Relaxed point defects in CuIn3Te2Sb2 (Cmm2)

Each is one defect in a periodic cell, named by the atoms that it adds and removes. Nearby atoms may have rearranged, and its site needn't be the most stable one. Unless it was free, the lattice is the bulk crystal's, which may come from another functional.

One Te vacancy (Cu6In18Sb12Te11, charge +2), relaxed in r2SCAN+rVV10:
47
Lattice="0 9.0649 6.3254 0 -9.0649 6.3254 13.5545 4.5325 0" pbc="T T T"
Te 11.235 4.537 1.525
In 11.249 2.23 3.22
In 6.846 2.301 3.203
In 6.812 6.77 3.241
In 11.259 6.855 3.21
In 2.231 -2.678 3.501
In 2.229 2.672 3.504
Sb 4.613 -2.524 4.871
Sb 9.048 -1.988 4.867
Sb 9.038 1.983 4.895
Sb 4.613 2.489 4.873
Sb 13.493 2.58 4.862
Sb 4.533 6.465 4.882
Sb 13.494 6.504 4.869
Sb 9.044 7.068 4.882
In 4.897 9.057 5.756
In 8.991 -4.524 6.01
In 9.077 4.531 6.026
In 4.512 -0.018 6.088
In 13.494 0.044 6.088
In 13.506 9.045 6.082
Cu 8.989 -0.014 6.443
Cu 4.543 4.472 6.449
Cu 9.03 9.069 6.419
Cu 4.514 -4.503 6.456
Cu 13.548 4.539 6.464
Te 6.697 -4.523 7.783
Te 2.315 -4.449 7.788
Te 2.187 0.005 7.782
Te 6.822 -0.014 7.823
Te 11.182 0.036 7.789
Te 2.333 4.453 7.776
Te 6.742 4.512 7.764
Te 11.366 4.54 7.815
Te 11.203 9.048 7.791
Te 6.872 9.067 7.818
In 6.829 2.282 9.549
In 6.847 6.754 9.517
In 2.297 -2.191 9.576
In 2.3 2.206 9.577
In 11.317 2.283 9.581
In 11.316 6.799 9.581
Sb 0.043 -2.046 11.205
Sb 9.058 2.001 11.199
Sb 0.041 2.073 11.204
Sb 4.547 2.58 11.199
Cu 13.041 4.546 12.458

One Te vacancy (Cu6In18Sb12Te11, charge -2), relaxed in r2SCAN+rVV10:
47
Lattice="0 9.0649 6.3254 0 -9.0649 6.3254 13.5545 4.5325 0" pbc="T T T"
Te 11.224 4.591 1.594
In 2.284 1.793 2.496
In 2.64 -1.919 2.702
In 6.769 -2.273 3.301
In 6.734 2.228 3.314
In 11.396 2.27 3.313
In 6.712 6.844 3.333
In 11.384 6.9 3.359
Sb 0.306 -1.864 4.583
Sb 0.264 2.065 4.679
Sb 4.294 2.454 4.658
Sb 4.456 -2.568 4.841
Sb 0.038 -6.911 4.91
Sb 9.071 -2.019 4.879
Sb 9.073 2.025 4.889
Sb 0.045 7.064 4.946
Sb 9.037 7.063 4.915
Sb 4.477 6.613 5.022
In 0.177 -4.314 6.002
In 4.527 0.002 5.993
In 8.943 -4.514 6.128
In 0.147 4.485 6.081
In 9.008 4.527 6.147
Cu 13.051 -4.444 6.194
Cu 0.043 0.072 6.237
Cu 4.486 4.398 6.292
Cu 4.451 -4.612 6.368
Cu 9.08 0.011 6.437
Cu 9.032 9.077 6.461
In 3.921 8.839 6.84
Te 6.624 -4.507 7.847
Te 2.187 0.02 7.783
Te 6.858 0 7.811
Te 11.309 0.068 7.776
Te 6.624 4.446 7.849
Te 11.458 4.552 7.76
Te 6.782 9.039 7.822
Te 11.271 9.083 7.798
Te 2.339 -4.429 7.869
Te 2.411 4.432 7.874
In 2.309 -2.195 9.61
In 2.341 2.196 9.645
In 11.332 2.305 9.595
In 11.348 6.823 9.572
In 6.669 2.178 9.721
Sb 9.044 2.029 11.228
Sb 4.445 2.208 11.486

One Te vacancy (Cu6In18Sb12Te11, charge -1, atomic moments summing to 0.5 μB), relaxed in r2SCAN+rVV10:
47
Lattice="0 9.0649 6.3254 0 -9.0649 6.3254 13.5545 4.5325 0" pbc="T T T"
Te 11.223 4.571 1.547
In 2.541 -1.877 2.75
In 2.414 1.895 2.77
In 6.772 -2.277 3.258
In 6.794 2.22 3.262
In 11.392 2.263 3.278
In 11.357 6.873 3.299
In 6.713 6.85 3.362
Sb 0.261 -1.88 4.622
Sb 0.209 2 4.692
Sb 4.449 -2.548 4.792
Sb 4.439 2.471 4.756
Sb 0.035 -6.933 4.892
Sb 9.057 -2.016 4.854
Sb 9.09 2.011 4.874
Sb 0.034 7.034 4.907
Sb 9.051 7.055 4.912
Sb 4.471 6.659 5.058
In 0.157 -4.353 6.004
In 4.55 -0.028 6.027
In 0.136 4.468 6.041
In 8.914 -4.509 6.102
In 9.014 4.516 6.125
Cu 0.05 0.033 6.294
Cu 4.483 4.471 6.345
Cu 4.46 -4.573 6.361
Cu 9.073 -0.002 6.42
Cu 9.044 9.069 6.453
In 3.886 8.943 6.843
Te 2.203 0.014 7.788
Te 6.868 -0.024 7.813
Te 11.3 0.057 7.763
Te 11.446 4.543 7.761
Te 6.766 9.04 7.788
Te 11.287 9.072 7.778
Te 2.352 -4.472 7.861
Te 6.612 -4.489 7.855
Te 6.64 4.422 7.851
Te 2.38 4.486 7.854
In 2.319 -2.206 9.613
In 2.333 2.226 9.624
In 11.31 2.295 9.583
In 11.336 6.816 9.559
In 6.675 2.146 9.715
Sb 9.036 2.021 11.233
Sb 4.437 2.26 11.463
Cu 13.05 4.588 12.476

One Te vacancy (Cu6In18Sb12Te11, charge -3, atomic moments summing to 0.6 μB), relaxed in r2SCAN+rVV10:
47
Lattice="0 9.0649 6.3254 0 -9.0649 6.3254 13.5545 4.5325 0" pbc="T T T"
Te 11.275 4.559 1.585
In 2.235 1.641 2.472
In 2.47 -1.748 2.669
In 6.723 -2.259 3.3
In 6.711 2.219 3.334
In 6.714 6.84 3.33
In 11.383 2.251 3.353
In 11.398 6.86 3.377
Sb 4.251 2.436 4.641
Sb 0.245 -1.937 4.698
Sb 0.262 2.042 4.715
Sb 4.371 -2.55 4.783
Sb 0.065 -6.933 4.91
Sb 9.041 -2.038 4.888
Sb 9.049 2.03 4.911
Sb 0.079 7.023 4.943
Sb 9.049 7.064 4.905
Sb 4.495 6.667 5.02
In 4.509 -0.014 5.98
In 8.956 -4.529 6.149
In 0.142 -4.369 6.078
In 0.142 4.452 6.108
In 9.03 4.542 6.144
Cu 13.14 -4.474 6.21
Cu 4.458 4.425 6.243
Cu 4.473 -4.569 6.343
Cu 0.042 0.053 6.28
Cu 9.072 -0.004 6.437
Cu 9.069 9.09 6.441
In 4.002 8.965 6.798
Te 2.196 0.013 7.802
Te 6.851 -0.002 7.799
Te 11.278 0.031 7.82
Te 6.628 4.499 7.786
Te 11.451 4.551 7.794
Te 6.865 9.056 7.828
Te 11.271 9.082 7.821
Te 2.362 -4.507 7.879
Te 6.634 -4.524 7.857
Te 2.412 4.508 7.871
In 2.337 -2.234 9.587
In 2.363 2.247 9.608
In 6.691 2.241 9.635
In 11.349 2.294 9.623
In 11.34 6.822 9.609
Sb 9.032 2.039 11.202
Sb 4.507 2.282 11.394

One Sb vacancy (Cu6In18Sb11Te12, charge +3), relaxed in r2SCAN+rVV10:
47
Lattice="0 9.0649 6.3254 0 -9.0649 6.3254 13.5545 4.5325 0" pbc="T T T"
Cu 0.006 -0.005 0.058
Te 2.183 -0.057 1.419
Te 11.381 4.477 1.426
In 2.816 2.25 2.864
In 10.724 6.786 2.864
In 6.789 -2.259 3.238
In 6.794 2.275 3.23
In 6.753 6.807 3.248
In 2.334 -2.262 3.284
In 11.208 2.285 3.3
Sb -0.001 -1.979 4.783
Sb 4.569 -2.579 4.891
Sb 9.028 -1.999 4.878
Sb 8.986 1.953 4.92
Sb 4.53 6.508 4.892
Sb 4.56 2.526 4.962
Sb 8.989 7.07 4.975
In 8.995 -4.538 6.01
In 4.562 -0.061 6.037
In 13.546 0.027 5.968
In 8.99 4.485 6.039
In 4.554 9.062 5.998
Cu 4.53 -4.547 6.484
Cu 9.04 -0.044 6.476
Cu 4.538 4.561 6.468
Cu 9.004 9.129 6.453
In 13.543 9.604 6.481
Cu 0.012 -0.473 6.762
Te 2.289 -4.468 7.751
Te 6.724 -4.525 7.824
Te 2.244 0.029 7.793
Te 6.848 -0.008 7.813
Te 11.262 0.068 7.764
Te 2.371 4.493 7.845
Te 6.714 4.537 7.813
Te 11.323 4.562 7.777
Te 6.824 9.065 7.808
Te 11.165 9.054 7.848
In 6.747 2.263 9.548
In 2.346 -2.237 9.553
In 2.271 2.221 9.633
In 11.192 2.311 9.561
In 11.283 6.756 9.606
Sb 13.551 2.615 11.044
Sb 8.983 1.997 11.189
Sb 4.534 2.549 11.217
Sb 13.546 6.547 11.2

One Sb vacancy (Cu6In18Sb11Te12, charge -3), relaxed in r2SCAN+rVV10:
47
Lattice="0 9.0649 6.3254 0 -9.0649 6.3254 13.5545 4.5325 0" pbc="T T T"
Cu 0.04 -0.043 0.086
Te 11.36 4.575 1.449
Te 2.145 0.164 1.591
In 2.297 -2.193 3.13
In 6.741 -2.242 3.219
In 11.245 2.302 3.179
In 6.549 2.307 3.302
In 6.884 6.827 3.293
In 11.92 6.912 3.375
In 1.037 1.585 4.581
Sb 4.092 2.515 4.685
Sb 0.021 -2.059 4.767
Sb 9.045 -2.021 4.817
Sb 8.964 2.06 4.827
Sb 9.272 7.103 4.756
Sb 4.485 -2.467 4.882
Sb 4.56 6.558 4.862
Sb 0.058 6.992 4.887
In 0.065 4.21 5.739
In 4.556 0.12 6.008
In 9.083 4.614 5.996
In 0.109 -4.506 6.128
In 9.05 -4.532 6.08
In 4.401 9.065 6.131
Cu 9.057 0.028 6.342
Cu 4.519 4.429 6.306
Cu 4.399 -4.49 6.443
Cu 0.179 -0.17 6.419
Cu 9.059 9.072 6.359
Te 11.239 0.055 7.741
Te 6.714 4.545 7.736
Te 11.485 4.636 7.699
Te 11.283 9.106 7.719
Te 6.669 -4.482 7.777
Te 6.882 0.022 7.777
Te 2.347 4.59 7.763
Te 6.857 9.103 7.766
Te 2.286 0.02 7.859
Te 2.288 -4.684 7.957
In 2.274 -2.339 9.526
In 11.412 2.314 9.502
In 11.345 6.894 9.528
In 6.785 2.295 9.551
In 2.265 2.373 9.572
Sb 9.094 2.047 11.122
Sb 0.011 2.022 11.212
Sb 4.533 2.537 11.219

One Sb vacancy (Cu6In18Sb11Te12, charge +1), relaxed in r2SCAN+rVV10:
47
Lattice="0 9.0649 6.3254 0 -9.0649 6.3254 13.5545 4.5325 0" pbc="T T T"
Cu 13.535 4.489 0.108
Te 2.109 0.092 1.552
Te 11.447 4.667 1.602
In 2.214 -2.295 3.139
In 6.764 -2.27 3.245
In 6.673 2.262 3.249
In 11.258 2.26 3.158
In 6.876 6.833 3.258
In 1.916 2.417 3.427
In 11.677 6.972 3.494
Sb 4.46 -2.541 4.831
Sb 9.007 1.992 4.826
Sb 13.522 2.42 4.787
Sb 9.046 -1.985 4.853
Sb 4.394 2.562 4.902
Sb 4.568 6.562 4.883
Sb 0.034 6.977 4.882
Sb 9.162 7.091 4.906
In 13.522 8.774 5.658
In 4.512 -0.004 6.032
In 9.024 4.523 6.004
In 9.097 -4.472 6.126
In 13.523 -0.055 6.09
In 4.475 9.098 6.104
Cu 4.536 -4.526 6.433
Cu 9.025 0.002 6.42
Cu 9.064 9.097 6.441
Cu 4.478 4.567 6.458
Cu 0 -0.478 6.669
Te 2.207 4.479 7.659
Te 11.323 9.036 7.679
Te 2.315 -4.519 7.806
Te 6.719 -4.503 7.82
Te 2.198 0.036 7.793
Te 6.838 0.03 7.798
Te 11.219 0.012 7.838
Te 6.698 4.53 7.774
Te 11.34 4.579 7.769
Te 6.856 9.065 7.793
In 11.302 6.857 9.536
In 2.304 -2.233 9.561
In 2.249 2.321 9.553
In 6.8 2.293 9.595
In 11.32 2.322 9.559
Sb 9.076 2.059 11.235
Sb 4.508 2.545 11.194
Sb 13.546 6.494 11.169

One Sb vacancy (Cu6In18Sb11Te12, charge -1), relaxed in r2SCAN+rVV10:
47
Lattice="0 9.0649 6.3254 0 -9.0649 6.3254 13.5545 4.5325 0" pbc="T T T"
Cu 13.525 4.571 0.11
Te 2.225 -0.058 1.388
Te 11.443 4.723 1.626
In 2.255 -2.323 3.108
In 6.746 -2.283 3.232
In 11.206 2.377 3.23
In 1.609 2.078 3.342
In 6.613 2.258 3.277
In 6.979 6.788 3.25
In 12.134 7.068 3.722
Sb 4.207 2.505 4.766
Sb 13.55 2.529 4.757
Sb 4.635 6.52 4.828
Sb 9.337 7.066 4.792
Sb 0.021 -6.991 4.893
Sb 4.465 -2.551 4.854
Sb 9.016 -2.027 4.883
Sb 8.954 2.022 4.882
In 13.187 8.949 5.792
In 4.5 0.018 6.016
In 9.007 4.583 6.008
In 4.546 9.05 6.011
In 0.03 -4.457 6.114
In 9.152 -4.522 6.156
Cu 4.483 -4.55 6.441
Cu 9.088 -0.009 6.439
Cu 4.416 4.488 6.366
Cu 9.023 9.042 6.358
Cu 0.037 -0.427 6.685
Te 2.14 4.479 7.616
Te 6.641 4.53 7.74
Te 6.718 -4.543 7.792
Te 2.231 0.004 7.846
Te 6.854 0.012 7.787
Te 11.358 4.626 7.767
Te 6.854 9.065 7.781
Te 2.309 -4.614 7.875
Te 11.3 -0.036 7.889
Te 11.14 9.148 7.858
In 11.367 2.316 9.523
In 2.243 2.354 9.535
In 2.301 -2.317 9.596
In 6.82 2.3 9.566
In 11.305 6.872 9.605
Sb 0.025 -1.976 11.212
Sb 9.103 2.044 11.187
Sb 4.525 2.536 11.165

One Sb vacancy (Cu6In18Sb11Te12, charge +2, atomic moments summing to 0.5 μB), relaxed in r2SCAN+rVV10:
47
Lattice="0 9.0649 6.3254 0 -9.0649 6.3254 13.5545 4.5325 0" pbc="T T T"
Cu 13.538 4.556 0.075
Te 2.161 -0.016 1.455
Te 11.385 4.526 1.483
In 2.779 2.292 2.926
In 10.809 6.846 2.967
In 2.286 -2.306 3.23
In 6.794 -2.247 3.262
In 11.272 2.239 3.255
In 6.796 2.282 3.25
In 6.755 6.827 3.263
Sb 0.01 -2.033 4.817
Sb 4.531 -2.573 4.863
Sb 9.045 -1.987 4.896
Sb 9.035 1.972 4.892
Sb 4.506 6.516 4.885
Sb 13.551 11.542 4.926
Sb 4.57 2.552 4.997
Sb 8.979 7.096 5.01
In 13.522 8.823 5.862
In 9.018 -4.533 6.031
In 4.531 -0.058 6.043
In 13.548 -0.038 6.009
In 9.011 4.493 6.05
In 4.53 9.065 6.017
Cu 4.528 -4.531 6.484
Cu 9.031 -0.011 6.477
Cu 4.491 4.59 6.519
Cu 9.034 9.149 6.512
Cu 0.013 -0.428 6.724
Te 6.727 -4.51 7.832
Te 2.294 -4.434 7.788
Te 6.836 0.014 7.82
Te 2.229 0.065 7.81
Te 11.252 0.104 7.79
Te 2.257 4.527 7.759
Te 6.709 4.551 7.814
Te 11.337 4.599 7.788
Te 6.818 9.079 7.819
Te 11.26 9.082 7.772
In 2.252 -2.177 9.612
In 2.285 2.335 9.581
In 6.763 2.289 9.576
In 11.294 2.37 9.613
In 11.269 6.864 9.556
Sb 13.547 6.518 11.136
Sb 9.022 2 11.193
Sb 4.524 2.553 11.227

One Sb vacancy (Cu6In18Sb11Te12, charge -2, atomic moments summing to 0.6 μB), relaxed in r2SCAN+rVV10:
47
Lattice="0 9.0649 6.3254 0 -9.0649 6.3254 13.5545 4.5325 0" pbc="T T T"
Cu 0.043 0.003 0.109
Te 11.417 4.645 1.527
Te 2.158 0.139 1.594
In 2.286 -2.249 3.1
In 6.749 -2.259 3.221
In 11.249 2.304 3.177
In 6.556 2.289 3.283
In 6.873 6.819 3.274
In 11.821 6.963 3.527
In 1.154 1.487 4.453
Sb 4.138 2.525 4.725
Sb 0.021 -2.097 4.76
Sb 9.058 -2.01 4.813
Sb 8.962 2.04 4.817
Sb 9.202 7.091 4.829
Sb 4.479 -2.488 4.864
Sb 4.552 6.578 4.864
In 13.509 8.811 5.638
In 4.575 0.094 6.006
In 9.058 4.573 6.014
In 9.092 -4.498 6.113
In 4.428 9.091 6.12
In 0.123 -4.524 6.161
Cu 4.485 4.478 6.334
Cu 0.161 -0.186 6.381
Cu 9.08 0.017 6.362
Cu 9.057 9.1 6.378
Cu 4.411 -4.494 6.451
Te 2.264 4.536 7.681
Te 6.686 4.529 7.741
Te 11.48 4.632 7.676
Te 11.282 9.113 7.71
Te 6.682 -4.491 7.781
Te 2.269 0.025 7.814
Te 6.894 0.021 7.784
Te 11.26 0.027 7.792
Te 6.857 9.095 7.771
Te 2.309 -4.695 7.975
In 2.289 -2.325 9.504
In 11.405 2.335 9.501
In 2.267 2.358 9.542
In 11.351 6.888 9.514
In 6.797 2.294 9.573
Sb 9.111 2.071 11.15
Sb 0.069 -2.005 11.194
Sb 0.023 2.031 11.193
Sb 4.522 2.556 11.204

One Cu vacancy (Cu5In18Sb12Te12, charge -1), relaxed in r2SCAN+rVV10:
47
Lattice="0 9.0649 6.3254 0 -9.0649 6.3254 13.5545 4.5325 0" pbc="T T T"
Te 2.157 0.014 1.442
Te 11.396 4.529 1.442
In 2.267 -2.221 3.21
In 2.261 2.242 3.219
In 6.781 2.271 3.248
In 11.296 2.3 3.217
In 11.292 6.764 3.212
In 6.8 -2.264 3.256
In 6.757 6.802 3.258
Sb 4.517 -2.52 4.857
Sb 0.005 -2.029 4.862
Sb 9.075 -2.026 4.862
Sb 9.05 2.012 4.87
Sb 4.51 2.525 4.866
Sb 4.482 6.563 4.864
Sb 13.553 6.566 4.864
Sb 9.041 7.056 4.857
In 13.553 -0.076 5.979
In 0.004 4.616 5.978
In 9.054 -4.533 6.111
In 4.516 0 6.063
In 9.044 4.538 6.066
In 4.501 9.073 6.112
Cu 4.486 -4.537 6.402
Cu -0.001 0.002 6.397
Cu 9.063 -0.01 6.407
Cu 4.492 4.546 6.407
Cu 9.069 9.071 6.406
Te 2.302 -4.521 7.8
Te 6.681 -4.527 7.793
Te 2.188 0.008 7.799
Te 6.865 0 7.794
Te 11.249 0.008 7.802
Te 2.307 4.53 7.804
Te 6.692 4.537 7.792
Te 11.369 4.533 7.806
Te 6.873 9.067 7.797
Te 11.255 9.061 7.8
In 2.175 -2.262 9.593
In 2.182 2.276 9.604
In 6.783 2.27 9.579
In 11.375 2.263 9.605
In 11.387 6.805 9.598
Sb 9.059 2.025 11.187
Sb 4.503 2.511 11.181
Sb 0.002 -1.812 11.307
Sb 0.004 1.817 11.312

One In vacancy (Cu6In17Sb12Te12, charge -3), relaxed in r2SCAN+rVV10:
47
Lattice="0 9.0649 6.3254 0 -9.0649 6.3254 13.5545 4.5325 0" pbc="T T T"
Cu 0.077 -0.032 0.108
Te 11.398 4.541 1.505
Te 2.167 0.157 1.61
In 6.715 -2.258 3.242
In 2.247 -2.175 3.18
In 11.306 2.251 3.273
In 6.762 6.815 3.269
In 6.563 2.282 3.408
In 11.511 6.796 3.41
Sb 0.462 2.046 4.612
Sb 4.052 2.494 4.6
Sb 0.013 -7.032 4.914
Sb 4.468 -2.468 4.898
Sb 0.019 -1.997 4.898
Sb 9.018 -2.042 4.857
Sb 8.988 2.013 4.858
Sb 4.493 6.541 4.897
Sb 0.041 7.01 4.892
Sb 9.08 7.049 4.853
In 4.477 0.147 5.994
In 0.035 4.4 5.996
In 9.035 -4.533 6.145
In 9.03 4.534 6.085
In 0.147 -4.496 6.16
In 4.372 9.041 6.159
Cu 4.49 4.354 6.27
Cu 13.547 4.722 6.277
Cu 4.416 -4.495 6.439
Cu 9.062 -0.007 6.405
Cu 9.005 9.065 6.408
Te 6.664 -4.536 7.821
Te 2.155 -0.009 7.801
Te 6.845 0.008 7.785
Te 11.249 -0.029 7.815
Te 2.345 4.546 7.811
Te 6.647 4.516 7.769
Te 11.402 4.555 7.782
Te 6.818 9.099 7.821
Te 11.225 9.062 7.784
Te 2.336 -4.691 7.955
In 2.266 -2.344 9.504
In 2.257 2.265 9.566
In 6.749 2.26 9.584
In 11.347 2.258 9.566
In 11.321 6.816 9.587
Sb 9.048 2.037 11.187
Sb 4.501 2.509 11.237

One In vacancy (Cu6In17Sb12Te12, charge -2, atomic moments summing to 0.5 μB), relaxed in r2SCAN+rVV10:
47
Lattice="0 9.0649 6.3254 0 -9.0649 6.3254 13.5545 4.5325 0" pbc="T T T"
Cu 0.099 -0.021 0.123
Te 11.41 4.544 1.496
Te 2.202 0.177 1.613
In 6.705 -2.261 3.243
In 2.242 -2.154 3.173
In 6.482 2.257 3.337
In 11.244 2.261 3.259
In 6.818 6.806 3.256
In 11.587 6.824 3.344
Sb 0.492 2.01 4.732
Sb 4.019 2.526 4.725
Sb 8.916 2.012 4.839
Sb 9.145 7.053 4.839
Sb 0.003 -7.035 4.917
Sb 4.452 -2.49 4.892
Sb 9.009 -2.04 4.851
Sb 13.541 2.519 4.854
Sb 4.526 6.547 4.858
In 4.47 0.093 6.019
In 0.042 4.45 6.018
In 0.139 -4.495 6.144
In 9.036 -4.533 6.135
In 9.033 4.533 6.055
In 4.377 9.035 6.137
Cu 0.037 0.07 6.337
Cu 4.475 4.46 6.337
Cu 4.399 -4.505 6.45
Cu 9.043 -0.003 6.39
Cu 9.016 9.066 6.392
Te 6.653 -4.536 7.81
Te 2.182 -0.017 7.835
Te 6.837 0.013 7.78
Te 11.242 -0.007 7.789
Te 6.663 4.511 7.763
Te 2.33 4.558 7.837
Te 11.4 4.559 7.767
Te 6.819 9.076 7.795
Te 11.227 9.058 7.776
Te 2.308 -4.704 7.956
In 2.271 -2.363 9.502
In 2.254 2.27 9.588
In 6.751 2.263 9.583
In 11.353 2.264 9.564
In 11.314 6.813 9.584
Sb 0.053 -2.033 11.21
Sb 9.053 2.038 11.179
Sb 4.506 2.51 11.239

One interstitial Te atom (Cu6In18Sb12Te13, charge -2), loosely relaxed in r2SCAN+rVV10:
49
Lattice="0 9.0649 6.3254 0 -9.0649 6.3254 13.5545 4.5325 0" pbc="T T T"
Cu 13.505 4.532 0.201
Te 11.2 4.524 1.327
Te 2.181 -0.144 1.521
In 11.264 2.316 3.068
In 6.761 2.307 3.194
In 11.321 6.647 3.19
In 2.17 2.046 3.317
In 6.778 6.715 3.287
In 2.126 -2.354 3.386
In 7.138 -1.009 3.908
Sb 9.101 1.877 4.755
Sb 4.44 2.533 4.806
Sb 9.081 6.977 4.843
Sb 13.362 2.521 4.888
Sb 4.495 6.517 4.876
Sb 0.07 7.076 4.949
Sb 13.495 6.42 4.954
Sb 9.495 -1.937 5.129
In 8.104 -4.335 5.298
Sb 3.926 -2.605 5.513
In 5.083 -0.053 5.567
In 9.164 4.403 5.943
In 0.111 4.483 5.999
In 13.49 -0.017 6.071
In 4.508 9.018 6.099
Cu 9.167 9.056 6.297
Cu 4.45 4.504 6.388
Cu 0.074 -0.09 6.537
Cu 9.227 0.13 6.63
Cu 4.289 -4.874 6.712
Te 6.798 3.989 7.388
Te 6.956 9.208 7.615
Te 2.333 -0.012 7.738
Te 11.324 9.044 7.714
Te 6.588 -4.507 7.762
Te 6.96 -0.187 7.793
Te 11.401 4.497 7.812
Te 2.351 4.491 7.868
Te 2.106 -4.685 7.998
Te 11.351 0.061 8.018
In 2.251 -2.207 9.535
In 6.788 2.054 9.474
In 11.413 6.799 9.5
In 2.279 2.139 9.569
In 11.328 2.371 9.705
Te 5.778 5.56 9.908
Sb 0.049 1.967 11.221
Sb 9 2.091 11.185
Sb 4.529 2.439 11.193

One interstitial Te atom (Cu6In18Sb12Te13, charge -1, atomic moments summing to 0.5 μB), relaxed in r2SCAN+rVV10:
49
Lattice="0 9.0649 6.3254 0 -9.0649 6.3254 13.5545 4.5325 0" pbc="T T T"
Cu 13.496 4.533 0.196
Te 11.186 4.546 1.314
Te 2.168 -0.133 1.519
In 11.293 2.337 3.058
In 6.825 2.322 3.196
In 11.328 6.66 3.186
In 2.178 2.066 3.309
In 6.797 6.712 3.286
In 2.163 -2.35 3.361
In 6.989 -1.078 3.881
Sb 9.142 1.912 4.768
Sb 4.486 2.519 4.77
Sb 9.092 6.999 4.849
Sb 13.406 2.53 4.868
Sb 13.504 6.443 4.946
Sb 4.51 6.497 4.869
Sb 0.079 7.094 4.932
Sb 9.403 -1.867 5.081
In 8.201 -4.366 5.349
Sb 3.994 -2.666 5.472
In 4.828 -0.031 5.821
In 9.194 4.436 5.961
In 0.113 4.505 5.991
In 13.484 -0.002 6.059
In 4.474 8.996 6.102
Cu 9.149 9.043 6.349
Cu 4.466 4.472 6.368
Cu 0.072 -0.076 6.51
Cu 9.231 0.155 6.624
Cu 4.304 -4.906 6.711
Te 6.805 3.933 7.357
Te 6.919 9.212 7.644
Te 11.331 9.06 7.717
Te 6.602 -4.521 7.768
Te 6.958 -0.191 7.778
Te 2.315 0.008 7.753
Te 2.368 4.497 7.847
Te 11.419 4.509 7.827
Te 2.116 -4.676 7.978
Te 11.35 0.063 8.004
In 2.269 -2.228 9.533
In 6.788 2.039 9.484
In 11.396 6.825 9.504
In 2.254 2.189 9.578
In 11.331 2.36 9.702
Te 5.834 5.466 9.854
Sb 0.028 1.976 11.231
Sb 9.002 2.052 11.19
Sb 4.521 2.418 11.19

One interstitial Sb atom (Cu6In18Sb13Te12, charge +1), loosely relaxed in r2SCAN+rVV10:
49
Lattice="0 9.0649 6.3254 0 -9.0649 6.3254 13.5545 4.5325 0" pbc="T T T"
Te 11.006 4.53 1.608
Te 3.301 -0.022 2.313
In 6.824 6.791 3.233
In 6.748 -2.174 3.27
In 6.784 2.21 3.289
In 11.262 2.226 3.304
In 11.285 6.842 3.292
In 2.276 -2.426 3.449
In 2.305 2.393 3.437
Sb 4.577 6.463 4.84
Sb 8.99 -1.965 4.921
Sb 9.026 1.991 4.936
Sb 13.521 2.519 4.92
Sb 13.546 6.548 4.905
Sb 9.04 7.1 4.902
Sb 4.585 -2.622 5.013
Sb 4.603 2.605 5.02
In 4.632 9.046 5.867
In 8.872 -4.524 6.009
In 4.525 -0.009 6.042
In 9.036 4.554 6.025
Cu 12.662 -4.487 6.1
In 13.531 -0.011 6.128
In 0.052 4.531 6.133
Sb 1.564 9.098 6.276
Cu 0.038 0.008 6.449
Cu 9.118 9.088 6.449
Cu 4.543 -4.615 6.54
Cu 9.026 0.01 6.492
Cu 4.622 4.604 6.541
Te 2.319 -4.594 7.804
Te 2.207 -0.001 7.818
Te 6.832 -0.006 7.82
Te 11.215 -0.012 7.825
Te 11.375 4.547 7.762
Te 2.387 4.574 7.814
Te 6.978 9.087 7.777
Te 11.264 9.103 7.795
Te 6.694 -4.584 7.88
Te 6.802 4.618 7.857
In 2.316 -2.275 9.543
In 6.796 2.293 9.516
In 11.153 2.315 9.502
In 11.108 6.796 9.483
In 2.319 2.265 9.554
Sb 13.46 6.635 11.025
Sb 13.504 2.456 11.082
Sb 8.999 1.996 11.213
Sb 4.576 2.574 11.184

One interstitial Sb atom (Cu6In18Sb13Te12, charge +3), relaxed in r2SCAN+rVV10:
49
Lattice="0 9.0649 6.3254 0 -9.0649 6.3254 13.5545 4.5325 0" pbc="T T T"
Cu 0.025 -0.004 0.096
Te 2.177 0.008 1.485
Te 11.449 4.514 1.527
In 2.263 -2.25 3.227
In 6.638 -2.138 3.199
In 2.265 2.268 3.234
In 11.337 2.243 3.277
In 6.747 2.279 3.263
In 6.741 6.818 3.281
In 11.336 6.786 3.272
Sb 9.035 1.983 4.819
Sb 9.043 7.066 4.824
Sb 4.482 -2.533 4.889
Sb 0.031 -2.022 4.887
Sb 9.038 -2.022 4.876
Sb 0.027 2.033 4.882
Sb 4.505 2.494 4.881
Sb 4.492 6.548 4.89
In 9.037 4.523 5.97
In 0.057 -4.536 6.052
In 4.522 -0.013 6.056
In 0.002 4.542 6.056
In 4.466 9.064 6.055
Cu 0.176 0.006 6.349
Cu 4.494 -4.525 6.423
In 9.041 -4.536 6.391
Cu 4.35 4.518 6.351
Cu 9.05 0.071 6.464
Cu 9.03 8.976 6.467
Te 6.569 4.539 7.695
Te 11.509 4.508 7.694
Te 6.831 9.145 7.75
Te 2.342 -4.536 7.812
Te 6.632 -4.516 7.847
Te 6.86 -0.051 7.779
Te 11.25 -0.091 7.752
Te 2.245 -0.01 7.817
Te 2.281 4.541 7.815
Te 11.215 9.108 7.777
In 11.44 2.127 9.525
In 6.639 2.17 9.547
In 2.267 2.267 9.541
In 11.446 6.885 9.542
In 2.261 -2.278 9.556
Sb 9.04 4.525 9.553
Sb 0.039 -2.001 11.217
Sb 0.059 1.997 11.224
Sb 9.045 2.009 11.208
Sb 4.473 2.533 11.229
